Relaxed structures: Na3VBr6

Films of Na3VBr6 with (100) faces were cut to different thicknesses. Each has the bulk's composition, and bare surfaces. Indices refer to the conventional cell of the ordered crystal (C2). The in-plane lattice was held at the bulk's, and all atoms relaxed.

Na3VBr6 (C2), spin-polarized, relaxed in PBEsol:
{"group": "C2", "cell": {"a": 7.136, "b": 12.02, "c": 7.109, "beta": 110.09}, "sites": [["Br", "4c", 0.2114, 0.6644, 0.778], ["Br", "4c", 0.2201, 0.8102, 0.2243], ["Br", "4c", 0.2245, 0.5156, 0.2239], ["Na", "2a", 0, 0.0004, 0], ["Na", "2a", 0, 0.3298, 0], ["Na", "2b", 0, 0.8407, 0.5], ["V", "2a", 0, 0.6631, 0]]}

The (100) surface of Na3VBr6 (C2), 6.7 Å film, spin-polarized, relaxed in r2SCAN (doubtful: the cells may differ in a second way, such as a distortion that only some of them made, so their differences needn't come from the stated change):
20
Lattice="7.0996 0 0 0 12.1393 0 0 0 19.3603" pbc="T T F"
Br 0.143 2.203 5.923
Br 3.143 0.427 6.868
Br 3.143 3.978 6.868
V 1.601 2.203 7.861
Na 5.175 2.203 7.907
Na 1.762 6.057 8.073
Na 1.762 10.488 8.073
Br 0.123 0.415 9.079
Br 0.123 3.99 9.079
Br 0.498 8.272 9.27
Br 3.173 2.203 10.09
Br 3.548 6.485 10.281
Br 3.548 10.06 10.281
Na 1.909 4.418 11.288
Na 1.909 12.126 11.288
V 2.07 8.272 11.499
Na 5.595 8.272 11.453
Br 0.528 6.497 12.492
Br 0.528 10.047 12.492
Br 3.529 8.272 13.437

The (100) surface of Na3VBr6 (C2), 6.7 Å film, spin-polarized, relaxed in PBEsol (doubtful: the cells may differ in a second way, such as a distortion that only some of them made, so their differences needn't come from the stated change):
20
Lattice="7.1088 0 0 0 12.0203 0 0 0 19.3603" pbc="T T F"
Br 0.16 2.181 5.933
Br 3.118 0.431 6.861
Br 3.118 3.931 6.861
V 1.6 2.181 7.858
Na 5.178 2.181 7.88
Na 1.783 6.003 8.09
Na 1.782 10.379 8.09
Br 0.135 0.42 9.053
Br 0.136 3.942 9.053
Br 0.529 8.191 9.325
Br 3.147 2.181 10.035
Br 3.541 6.43 10.307
Br 3.54 9.952 10.307
Na 1.894 4.369 11.27
Na 1.893 12.013 11.27
V 2.075 8.191 11.502
Na 5.606 8.191 11.481
Br 0.558 6.441 12.499
Br 0.558 9.941 12.499
Br 3.515 8.191 13.427

The (100) surface of Na3VBr6 (C2), 10.1 Å film, spin-polarized, relaxed in r2SCAN (doubtful: the cells may differ in a second way, such as a distortion that only some of them made, so their differences needn't come from the stated change):
30
Lattice="7.0996 0 0 0 12.1393 0 0 0 22.7113" pbc="T T F"
Br 0.814 2.199 5.742
Br 3.786 4.005 6.65
Br 3.787 0.397 6.655
V 2.28 2.202 7.684
Na 5.841 2.204 7.675
Na 2.406 6.018 7.985
Na 2.399 10.527 7.989
Br 0.786 0.435 8.925
Br 0.788 3.974 8.921
Br 1.012 8.271 9.152
Br 3.872 2.204 9.78
Br 3.978 6.471 10.374
Br 3.977 10.074 10.374
Na 2.447 0.293 11.356
Na 2.447 4.115 11.356
V 2.447 8.272 11.356
Na 5.997 8.273 11.356
Br 0.917 6.471 12.337
Br 0.918 10.074 12.337
Br 1.023 2.204 12.932
Br 3.883 8.271 13.56
Br 4.109 0.435 13.786
Br 4.106 3.974 13.79
Na 2.489 6.018 14.726
Na 2.496 10.527 14.722
V 2.614 2.202 15.028
Na 6.154 2.204 15.036
Br 1.108 0.397 16.056
Br 1.108 4.005 16.062
Br 4.08 2.199 16.969

The (100) surface of Na3VBr6 (C2), 10.1 Å film, spin-polarized, relaxed in PBEsol (doubtful: the cells may differ in a second way, such as a distortion that only some of them made, so their differences needn't come from the stated change):
30
Lattice="7.1088 0 0 0 12.0203 0 0 0 22.7113" pbc="T T F"
Br 0.816 2.183 5.742
Br 3.743 0.416 6.632
Br 3.743 3.949 6.636
V 2.26 2.181 7.661
Na 5.83 2.18 7.664
Na 2.463 5.975 8.04
Na 2.469 10.407 8.038
Br 0.807 0.442 8.878
Br 0.806 3.917 8.882
Br 1.06 8.193 9.168
Br 3.822 2.179 9.723
Br 3.994 6.394 10.401
Br 3.995 9.988 10.402
Na 2.451 0.261 11.356
Na 2.451 4.099 11.356
V 2.451 8.191 11.356
Na 6.005 8.19 11.356
Br 0.907 6.394 12.31
Br 0.906 9.988 12.31
Br 1.079 2.179 12.988
Br 3.841 8.193 13.544
Br 4.094 0.442 13.833
Br 4.095 3.917 13.83
Na 2.438 5.975 14.671
Na 2.432 10.407 14.673
V 2.641 2.181 15.05
Na 6.18 2.18 15.047
Br 1.158 0.416 16.079
Br 1.158 3.949 16.075
Br 4.085 2.183 16.969

The (100) surface of Na3VBr6 (C2), 13.4 Å film, spin-polarized, relaxed in r2SCAN:
40
Lattice="7.0996 0 0 0 12.1393 0 0 0 26.0623" pbc="T T F"
Br 6.354 1.965 6.429
Br 2.421 0.297 6.536
Br 2.315 3.903 6.512
V 1.218 1.972 7.887
Na 4.765 3.69 7.925
Na 1.427 10.342 8.046
Na 1.35 5.868 8.205
Br 0.105 0.141 9.524
Br 0.084 3.754 9.501
Br 3.251 2.01 9.551
Br 0.488 8.131 9.675
Br 3.64 6.239 9.839
Br 3.626 9.887 9.841
V 2.561 8.06 11.293
Na 6.087 10.233 11.307
Na 2.397 0.032 11.37
Na 2.402 4.01 11.36
Br 1.441 6.292 12.784
Br 4.65 8.093 12.766
Br 1.448 9.828 12.779
Br 4.678 0.222 13.278
Br 1.469 2.024 13.296
Br 4.67 3.759 13.284
Na 3.722 6.101 14.692
Na 3.716 10.079 14.702
V 3.557 1.991 14.77
Na 0.032 4.163 14.756
Br 2.478 0.17 16.223
Br 2.492 3.817 16.221
Br 5.63 2.061 16.387
Br 6.014 6.211 16.539
Br 2.867 8.08 16.512
Br 6.034 9.824 16.561
Na 4.769 11.938 17.857
Na 4.691 4.272 18.017
Na 1.353 9.76 18.137
V 4.9 8.041 18.176
Br 3.697 6.367 19.527
Br 6.864 8.034 19.634
Br 3.804 9.973 19.55

The (100) surface of Na3VBr6 (C2), 13.4 Å film, spin-polarized, relaxed in PBEsol:
40
Lattice="7.1088 0 0 0 12.0203 0 0 0 26.0623" pbc="T T F"
Br 2.362 0.329 6.518
Br 6.357 1.981 6.515
Br 2.289 3.832 6.58
V 1.203 1.952 7.927
Na 4.767 3.752 8.024
Na 1.542 10.237 8.096
Na 1.376 5.816 8.295
Br 0.161 0.172 9.499
Br 3.236 1.964 9.51
Br 0.109 3.682 9.535
Br 0.535 8.085 9.699
Br 3.69 6.165 9.847
Br 3.697 9.774 9.876
V 2.579 7.972 11.298
Na 2.472 0.003 11.403
Na 2.45 3.962 11.382
Na 6.108 10.109 11.376
Br 1.416 6.226 12.743
Br 4.632 7.984 12.775
Br 1.463 9.723 12.767
Br 4.71 0.216 13.319
Br 1.495 1.974 13.287
Br 4.663 3.712 13.296
Na 0.018 4.099 14.687
Na 3.654 6.013 14.659
Na 3.676 9.972 14.68
V 3.548 1.962 14.764
Br 2.436 0.155 16.215
Br 2.429 3.764 16.187
Br 5.592 2.075 16.363
Br 6.018 9.692 16.527
Br 5.965 6.182 16.563
Br 2.89 7.974 16.552
Na 4.751 11.827 17.768
Na 4.584 4.227 17.967
Na 1.359 9.762 18.038
V 4.923 7.962 18.135
Br 3.764 6.339 19.544
Br 6.878 7.991 19.548
Br 3.837 9.842 19.482
